Relaxed surfaces of Zn8Al8As7BiS8 (R3m)

Miller indices refer to the conventional cell with roughly a = 7.9 Å, c = 38.4 Å. A slab's termination, or an adsorbate's site, needn't be the most stable one. Unless it was free, the lattice is the bulk crystal's, which may come from another functional.

A (11-20) slab (24 Al, 21 As, 3 Bi, 24 S and 24 Zn atoms), relaxed in r2SCAN with the first 32 atoms held:
96
Lattice="13.593 0 0 -4.6306 12.938 0 0 0 24.475" pbc="T T F"
Al 10.062 0.012 11.197
As 3.341 2.412 11.294
As 10.132 2.413 11.3
Zn 5.627 3.228 11.298
Zn 12.429 3.226 11.284
S -1.109 5.667 11.323
S 5.593 5.663 11.315
Al 1.056 6.453 11.305
As 1.026 8.881 11.295
As 7.817 8.882 11.289
Zn 3.312 9.697 11.292
Zn 10.113 9.695 11.305
S -3.424 12.136 11.267
S 3.278 12.132 11.275
Al -1.259 12.922 11.284
Al 7.747 6.481 11.392
Zn 6.783 -0.001 13.278
Zn 0.226 0.081 13.278
S 6.789 2.43 13.278
S 0.032 2.478 13.278
Al 2.208 3.235 13.278
Al 8.967 3.209 13.278
As 2.19 5.649 13.278
As 8.978 5.639 13.278
Zn 4.444 6.456 13.278
Zn 11.265 6.477 13.278
S -2.31 8.903 13.278
S 4.447 8.865 13.278
Al 6.646 9.556 13.278
Al -0.123 9.686 13.278
As -0.131 12.115 13.278
Bi 6.746 12.145 13.278
As 10.035 2.437 7.007
As 7.595 9.139 7.009
As 3.176 2.517 7.069
As 0.896 8.98 7.07
S -1.078 5.644 7.393
S 5.494 5.704 7.37
S -3.495 12.144 7.431
S 3.322 12.115 7.419
Al 7.402 6.846 7.601
Al 9.927 0.181 7.72
Al 3.068 0.257 7.806
Al 0.831 6.714 7.789
Zn 5.255 3.406 7.864
Zn 12.082 3.371 7.857
Zn 2.967 9.852 7.88
Zn 9.727 9.858 7.863
Al 9.026 2.992 9.169
Al 2.223 3.163 9.225
Bi 9.056 5.632 9.207
Al -0.08 9.645 9.214
Al 6.687 9.647 9.224
Zn 0.005 0.029 9.327
Zn 6.784 0.01 9.291
Zn -2.101 6.549 9.314
Zn 4.478 6.497 9.339
As -0.087 12.084 9.31
As 6.715 12.083 9.31
S 0.017 2.422 9.383
S 6.786 2.396 9.354
As 2.24 5.606 9.352
S -2.286 8.931 9.362
S 4.494 8.892 9.391
As 3.39 2.381 15.241
Zn 5.643 3.256 15.248
S 5.66 5.649 15.182
S -1.137 5.668 15.182
As 7.884 8.808 15.249
As 1.074 8.856 15.242
Zn -3.466 9.727 15.235
Zn 3.327 9.729 15.248
S -3.41 12.131 15.227
S 3.321 12.129 15.218
As 10.15 2.421 15.273
Zn -1.168 3.263 15.256
Al 1.068 6.406 15.34
Al 7.874 6.367 15.392
Al -1.219 12.873 15.375
Al 5.491 12.925 15.523
Zn 6.412 0.127 16.698
Zn 13.218 0.148 16.689
Zn 4.118 6.62 16.666
Al 6.417 9.968 16.741
Al 1.919 3.494 16.751
Zn 11.032 6.659 16.766
Al -0.371 9.995 16.759
Al 8.705 3.426 16.887
S -0.011 2.432 17.126
S 6.744 2.391 17.139
S 4.488 8.898 17.117
S -2.3 8.96 17.131
As 2.039 5.755 17.488
As -0.278 12.232 17.536
As 6.549 12.193 17.603
Bi 8.808 5.844 17.951

A (11-20) slab (24 Al, 21 As, 3 Bi, 24 S and 24 Zn atoms), relaxed in r2SCAN:
96
Lattice="13.593 0 0 -4.6306 12.938 0 0 0 26.4166" pbc="T T F"
As 7.747 8.925 6.931
As 3.243 2.506 6.999
S 5.674 5.615 7.392
S -3.383 12.084 7.382
Al 3.082 0.293 7.75
Al 7.56 6.711 7.658
Zn 5.252 3.408 7.836
Zn 9.717 9.882 7.821
Bi 6.354 12.332 8.578
As 2.041 5.706 8.918
Al 6.588 9.684 9.018
Al 2.172 3.3 9.12
As 9.109 5.596 9.132
Zn 13.483 0.092 9.167
Zn 4.286 6.471 9.2
As -0.009 12.08 9.219
S 0.079 2.418 9.271
S 6.874 2.388 9.349
S 4.505 8.798 9.256
S -2.25 8.857 9.343
Zn 6.707 0.115 9.841
Al 8.869 3.313 9.778
Zn 11.165 6.581 9.848
Al -0.248 9.775 9.761
Al 1.263 6.275 11.079
Al 7.754 6.518 11.091
As 7.809 8.94 11.096
Al 5.666 12.754 11.105
As 3.369 2.397 11.152
Zn -0.94 3.113 11.187
S 5.655 5.62 11.209
Zn 3.527 9.571 11.168
S -3.42 12.105 11.234
As 10.335 2.274 11.279
S -0.977 5.586 11.286
As 1.207 8.75 11.279
S 3.43 12.034 11.342
Al -1.274 12.912 11.266
Zn 5.602 3.258 11.374
Zn 10.07 9.745 11.356
S 6.87 2.33 13.208
S 0.108 2.368 13.208
Al 9.077 3.028 13.208
Al 2.291 3.153 13.208
As 2.273 5.587 13.208
Bi 9.098 5.675 13.208
Zn 4.558 6.408 13.208
Zn -1.996 6.482 13.208
S 4.575 8.832 13.208
S -2.201 8.896 13.208
Al -0.008 9.639 13.208
Al 6.748 9.622 13.208
As -0.069 12.07 13.208
As 6.742 12.056 13.208
Zn 2.225 12.838 13.208
Zn -4.562 12.883 13.208
Zn 5.602 3.258 15.043
As 10.335 2.274 15.138
S -0.977 5.586 15.13
As 1.207 8.75 15.138
Zn 10.07 9.745 15.061
S 3.43 12.034 15.074
Zn -0.94 3.113 15.23
S 5.655 5.62 15.208
Zn 3.527 9.571 15.248
S -3.42 12.105 15.183
Al -1.274 12.912 15.15
As 3.369 2.397 15.264
Al 1.263 6.275 15.338
Al 7.754 6.518 15.326
As 7.809 8.94 15.321
Al 5.666 12.754 15.312
Zn 6.707 0.115 16.575
Al 8.869 3.313 16.638
Zn 11.165 6.581 16.568
Al -0.248 9.775 16.656
S 0.079 2.418 17.146
S 6.874 2.388 17.068
S -2.25 8.857 17.074
Zn 4.286 6.471 17.216
S 4.505 8.798 17.161
As -0.009 12.08 17.198
Zn 13.483 0.092 17.25
Al 2.172 3.3 17.297
As 9.109 5.596 17.285
Al 6.588 9.684 17.398
As 2.041 5.706 17.499
Bi 6.354 12.332 17.839
Zn 5.252 3.408 18.58
Zn 9.717 9.882 18.595
Al 3.082 0.293 18.667
Al 7.56 6.711 18.759
S 5.674 5.615 19.025
S -3.383 12.084 19.034
As 3.243 2.506 19.417
As 7.747 8.925 19.486

A (01-18) slab (24 Al, 21 As, 3 Bi, 24 S and 24 Zn atoms), relaxed in r2SCAN with the first 32 atoms held:
96
Lattice="7.9338 0 0 0 22.3494 0 0 0 24.5596" pbc="T T F"
Al 1.886 2.565 11.164
Al 6.048 2.565 11.164
As 0 4.056 11.19
Zn 1.994 8.267 11.22
Zn 5.94 8.267 11.22
Al 1.994 13.842 11.202
Al 5.94 13.842 11.202
As 0 15.229 11.198
As 3.967 15.232 11.204
Zn 1.987 19.436 11.219
Zn 5.947 19.436 11.219
S 0 20.844 11.198
S 3.967 20.846 11.241
Bi 3.967 4.103 11.269
S 0 9.675 11.304
S 3.967 9.679 11.252
Al 0 22.236 13.035
Al 3.967 22.17 13.137
As 1.989 1.232 13.163
As 5.945 1.232 13.163
Zn 0 5.436 13.198
S 1.955 6.899 13.243
S 5.978 6.899 13.243
Al 0 11.011 13.18
Al 3.967 11.009 13.156
As 1.984 12.412 13.165
As 5.95 12.412 13.165
Zn 0 16.615 13.19
Zn 3.967 16.603 13.166
S 2.003 17.999 13.185
S 5.93 17.999 13.185
Zn 3.967 5.588 13.395
Bi 0 10.196 6.587
As 0 21.038 6.916
As 3.967 10.007 7.016
As 3.967 21.084 6.983
S 3.967 4.066 7.294
S 0 4.058 7.374
S 0 15.225 7.367
S 3.967 15.215 7.373
Al 2.013 8.798 7.586
Al 5.921 8.798 7.586
Al 1.984 19.901 7.63
Al 5.949 19.901 7.63
Zn 2 3.025 7.905
Zn 5.934 3.025 7.905
Zn 1.979 14.172 7.908
Zn 5.955 14.172 7.908
Al 3.967 5.591 9.053
Zn 0 22.102 9.09
Al 0 5.491 9.183
As 1.956 6.95 9.151
As 5.978 6.95 9.151
Zn 0 10.971 9.204
Zn 3.967 11.001 9.215
Al 0 16.644 9.201
Al 3.967 16.641 9.2
As 1.985 18.05 9.194
As 5.949 18.05 9.194
Zn 3.967 22.133 9.167
S 1.959 1.201 9.301
S 5.975 1.201 9.301
S 1.987 12.426 9.384
S 5.947 12.426 9.384
S 0 4.036 15.12
S 0 15.184 15.096
S 3.967 15.155 15.067
Zn 1.987 2.622 15.178
Zn 5.947 2.622 15.178
S 3.967 4.052 15.187
Al 1.97 8.21 15.21
Al 5.963 8.21 15.21
As 0 9.633 15.191
As 3.967 9.606 15.156
Zn 1.982 13.76 15.184
Zn 5.952 13.76 15.184
Al 2.098 19.213 15.215
Al 5.836 19.213 15.215
As 3.967 20.761 15.155
Bi 0 20.795 15.3
Al 0 5.733 16.598
Al 3.967 16.735 16.646
Al 0 16.854 16.594
Zn 3.967 0.332 16.661
Al 3.967 5.74 16.656
Zn 0 11.54 16.678
Zn 3.967 11.516 16.652
Zn 0 0.562 16.855
S 2.051 1.539 17.209
S 5.883 1.539 17.209
S 1.991 12.608 17.176
S 5.943 12.608 17.176
As 1.971 6.874 17.297
As 5.962 6.874 17.297
As 2.017 17.906 17.318
As 5.916 17.906 17.318

A (10-11) slab (16 Al, 14 As, 2 Bi, 16 S and 16 Zn atoms), relaxed in r2SCAN with the first 24 atoms held:
64
Lattice="7.9338 0 0 -3.9669 13.0013 0 0 0 26.7589" pbc="T T F"
As 0 4.711 11.083
As 3.967 4.704 11.084
As -1.989 11.2 11.088
As 1.989 11.2 11.088
Al 1.973 4.127 12.344
Al 5.961 4.127 12.344
Al 0 10.52 12.255
Al 3.967 10.585 12.358
S 1.955 1.858 12.74
S 5.978 1.858 12.74
S 0 8.269 12.749
S 3.967 8.308 12.765
Zn 0 1.203 14.049
Zn 3.967 1.447 13.993
Zn -1.987 7.698 14.036
Zn 1.987 7.698 14.036
As 1.983 5.309 14.466
As 5.951 5.309 14.466
As 3.967 11.804 14.46
Bi 0 11.895 14.45
Al 0 4.713 15.736
Al 3.967 4.735 15.744
Al -2.081 11.155 15.803
Al 2.081 11.155 15.803
Bi 3.967 10.349 6.982
As 1.979 3.878 7.436
As 5.954 3.878 7.436
As 0 10.382 7.433
Zn 3.967 12.58 8.176
Zn 1.977 5.968 8.342
Zn 5.956 5.968 8.342
Zn 0 12.481 8.312
Al 0 3.546 8.884
Al 3.967 3.557 8.869
Al -1.968 10.078 8.855
Al 1.968 10.078 8.855
S 0 1.29 9.613
S 3.967 1.29 9.595
S -1.984 7.802 9.593
S 1.984 7.802 9.593
Zn 1.989 0.597 10.811
Zn 5.945 0.597 10.811
Zn 0 7.091 10.784
Zn 3.967 7.102 10.805
S 0 2.421 16.062
S 3.967 2.465 16.091
S -2.009 8.872 16.087
S 2.009 8.872 16.087
Zn 1.968 1.881 17.44
Zn 5.966 1.881 17.44
Zn 0 8.379 17.436
Zn 3.967 8.367 17.479
As 0 5.952 17.857
As 3.967 5.952 17.877
As -2.011 12.461 17.899
As 2.011 12.461 17.899
Al 1.982 4.827 18.649
Al 5.952 4.827 18.649
Al 0 11.346 18.633
Al 3.967 11.344 18.738
S 0 9.391 19.446
S 1.977 2.875 19.466
S 5.957 2.875 19.466
S 3.967 9.367 19.499
